Relaxed point defects in MgO (Fm-3m)

Each is one defect in a periodic cell, named by the atoms that it adds and removes. Nearby atoms may have rearranged, and its site needn't be the most stable one. Unless it was free, the lattice is the bulk crystal's, which may come from another functional.

One Mg vacancy (Mg79O80, charge -2), relaxed in r2SCAN:
159
Lattice="-4.2045 8.4089 8.4089 -8.4089 8.4089 -4.2045 -4.2045 -8.4089 8.4089" pbc="T T T"
Mg -8.41 6.373 -2.17
O -4.205 4.204 -2.102
O -6.307 6.306 -2.102
O -8.412 8.409 -1.96
Mg -2.035 2.036 -0.001
O -4.224 2.116 -0.002
Mg -8.413 4.212 -0.006
O -6.308 4.207 0
Mg -4.199 4.197 -0.004
Mg -10.502 6.314 -0.01
O -8.412 6.293 0.02
Mg -6.319 6.315 -0.011
Mg -8.411 8.409 0.016
Mg -10.502 10.504 -0.01
Mg -2.037 0 2.033
Mg -6.307 0 2.102
O -4.224 0 2.113
O -10.511 2.103 2.102
Mg -8.42 2.094 2.115
O -6.307 2.105 2.102
Mg -4.194 2.094 2.09
O -2.103 2.103 2.103
Mg -10.521 4.195 2.111
O -8.409 4.201 2.103
Mg -6.307 4.205 2.102
O -4.204 4.201 2.101
O -10.512 6.308 2.105
Mg -8.408 6.301 2.105
O -6.307 6.304 2.102
Mg -10.514 8.409 2.101
O -8.413 8.409 2.108
Mg -6.307 8.409 2.102
O -10.512 10.509 2.105
Mg -8.408 10.517 2.105
Mg -10.521 12.623 2.111
O -2.102 -4.205 4.204
Mg -6.305 -2.108 4.204
O -4.205 -2.103 4.2
O -10.369 0 4.207
Mg -8.393 0 4.207
O -6.301 0 4.209
Mg -4.195 0 4.191
O -2.118 0 4.222
Mg -10.578 2.036 4.205
O -8.39 2.116 4.207
Mg -6.305 2.108 4.204
O -4.205 2.103 4.2
O -10.498 4.224 4.205
Mg -8.415 4.197 4.208
O -6.306 4.207 4.205
Mg -4.201 4.212 4.211
O -2.102 4.204 4.205
Mg -10.504 6.306 4.207
O -8.404 6.306 4.204
Mg -6.294 6.315 4.216
O -4.202 6.293 4.185
O -10.513 8.409 4.2
Mg -8.396 8.409 4.214
O -6.317 8.409 4.185
Mg -10.504 10.512 4.207
O -8.404 10.512 4.204
O -10.498 12.594 4.205
Mg -10.581 0 6.241
Mg -12.614 2.036 6.239
Mg -6.298 -4.214 6.316
O -4.204 -4.185 6.293
Mg -8.419 -2.095 6.298
O -6.304 -2.1 6.307
Mg -4.203 -2.103 6.3
O -8.392 0 6.322
Mg -6.309 0 6.309
O -4.209 0 6.308
O -10.511 2.103 6.307
Mg -8.419 2.095 6.298
O -6.304 2.1 6.307
Mg -4.203 2.103 6.3
O -12.614 4.224 6.32
Mg -10.52 4.195 6.297
O -8.409 4.204 6.307
Mg -6.298 4.214 6.316
O -4.204 4.185 6.293
Mg -12.615 6.306 6.314
O -10.514 6.309 6.306
Mg -8.399 6.314 6.316
O -6.307 6.306 6.306
O -12.609 8.409 6.305
Mg -10.509 8.409 6.305
O -8.426 8.409 6.292
Mg -12.615 10.512 6.314
O -10.514 10.509 6.306
Mg -8.399 10.504 6.316
O -12.614 12.593 6.32
Mg -10.52 12.623 6.298
Mg -4.204 6.373 6.374
Mg -6.237 8.409 6.373
O -4.205 -6.164 8.409
O -6.32 -4.185 8.409
Mg -4.205 -4.188 8.409
O -8.414 -2.103 8.409
Mg -6.314 -2.103 8.407
O -4.205 -2.093 8.409
O -10.501 0 8.428
Mg -8.422 0 8.4
O -6.305 0 8.413
Mg -4.205 0 8.409
O -12.616 2.115 8.428
Mg -10.524 2.094 8.398
O -8.414 2.103 8.409
Mg -6.314 2.103 8.407
O -4.205 2.093 8.409
Mg -12.617 4.196 8.403
O -10.512 4.201 8.409
Mg -8.403 4.212 8.405
O -6.32 4.185 8.409
Mg -4.205 4.188 8.409
O -4.205 6.164 8.409
O -12.613 6.306 8.414
Mg -10.514 6.301 8.41
O -8.429 6.293 8.407
Mg -6.24 6.373 8.408
O -14.7 8.409 8.392
Mg -12.623 8.409 8.422
O -10.517 8.409 8.405
Mg -8.425 8.409 8.407
O -6.449 8.409 8.407
O -12.613 10.512 8.414
Mg -10.514 10.517 8.41
Mg -6.297 -4.214 10.503
Mg -8.41 -2.108 10.509
O -6.306 -2.1 10.509
O -8.405 0 10.506
Mg -6.305 0 10.513
O -10.511 2.105 10.511
Mg -8.41 2.108 10.509
O -6.306 2.1 10.509
O -12.614 4.207 10.512
Mg -10.511 4.204 10.511
O -8.409 4.207 10.51
Mg -6.298 4.214 10.503
O -14.715 6.306 10.511
Mg -12.624 6.315 10.524
O -10.511 6.303 10.511
Mg -8.398 6.315 10.499
O -6.308 6.306 10.512
O -12.594 8.409 10.501
Mg -14.781 8.409 10.581
Mg -6.316 -2.095 12.624
Mg -8.407 0 12.597
Mg -10.499 2.093 12.625
O -8.407 2.115 12.594
Mg -6.316 2.095 12.624
Mg -12.619 4.212 12.617
O -10.51 4.201 12.614
Mg -8.405 4.196 12.62
O -12.594 6.293 12.616
Mg -14.783 6.373 12.614
O -8.407 0 14.574
O -10.511 2.103 14.715
Mg -8.408 2.035 14.783
